Relaxed structures from a DFT study of a free-standing (110) film of 6 cation layers cut from tetragonal (P42/nmc) ZrO2; indexed on a 3.6 × 3.6 × 5.2 Å cell, bare

They can include metastable forms, forms that only their symmetry keeps from distorting, and reference structures, such as a clean host or a free molecule. Many lattices were held, and may come from another functional. Learned potentials proposed many of the starting structures, and made any amorphous part.

A film (24 O and 12 Zr atoms), relaxed in r2SCAN+rVV10:
36
Lattice="5.0837 0 0 0 5.2038 0 0 0 28.8" pbc="T T F"
O 3.775 1.24 6.98
O 1.22 3.889 7.029
Zr 5.016 2.538 7.896
Zr 2.493 5.161 7.991
O 1.264 1.378 8.899
O 3.791 3.811 8.902
O 3.771 1.212 9.521
O 1.33 4.027 9.587
Zr 5.077 0.031 10.526
Zr 2.551 2.613 10.57
O 1.345 1.085 11.652
O 3.798 4.095 11.656
O 3.82 1.539 11.978
O 1.35 3.622 12.04
Zr 2.562 5.196 13.069
Zr 0.012 2.591 13.17
O 3.846 0.975 14.378
O 1.297 1.548 14.401
O 3.839 3.662 14.399
O 1.304 4.236 14.423
Zr 2.553 2.619 15.631
Zr 0.019 0.013 15.732
O 3.892 1.589 16.761
O 1.278 3.67 16.824
O 1.256 1.115 17.145
O 3.886 4.125 17.148
Zr 0.009 2.596 18.23
Zr 2.534 5.179 18.275
O 3.867 1.188 19.215
O 1.223 4.003 19.279
O 1.246 1.403 19.898
O 3.801 3.836 19.902
Zr 5.033 0.051 20.81
Zr 2.473 2.673 20.905
O 3.76 1.324 21.773
O 1.232 3.973 21.82

A film (24 O and 12 Zr atoms), relaxed in r2SCAN+rVV10:
36
Lattice="5.0837 0 0 0 5.2038 0 0 0 29" pbc="T T F"
O 3.994 1.586 6.977
O 1.452 4.188 6.977
Zr 2.767 0.32 7.879
Zr 0.225 2.921 7.879
O 1.353 1.475 8.768
O 3.895 4.077 8.768
O 3.745 1.286 9.653
O 1.204 3.888 9.653
Zr 2.303 2.42 10.59
Zr 4.845 5.022 10.59
O 1.066 1.121 11.549
O 3.608 3.723 11.549
O 3.61 1.088 12.218
O 1.068 3.69 12.218
Zr 4.909 2.364 13.197
Zr 2.367 4.966 13.197
O 1.074 1.049 14.185
O 3.616 3.651 14.185
O 3.615 1.041 14.818
O 1.073 3.643 14.818
Zr 2.352 2.351 15.806
Zr 4.894 4.953 15.806
O 1.09 1.041 16.786
O 3.632 3.643 16.786
O 3.643 1.054 17.452
O 1.101 3.656 17.452
Zr 4.887 2.346 18.412
Zr 2.345 4.948 18.412
O 1.241 1.211 19.349
O 3.783 3.813 19.349
O 3.931 1.396 20.231
O 1.39 3.998 20.231
Zr 0.259 0.238 21.121
Zr 2.801 2.84 21.121
O 1.486 1.505 22.023
O 4.028 4.107 22.023
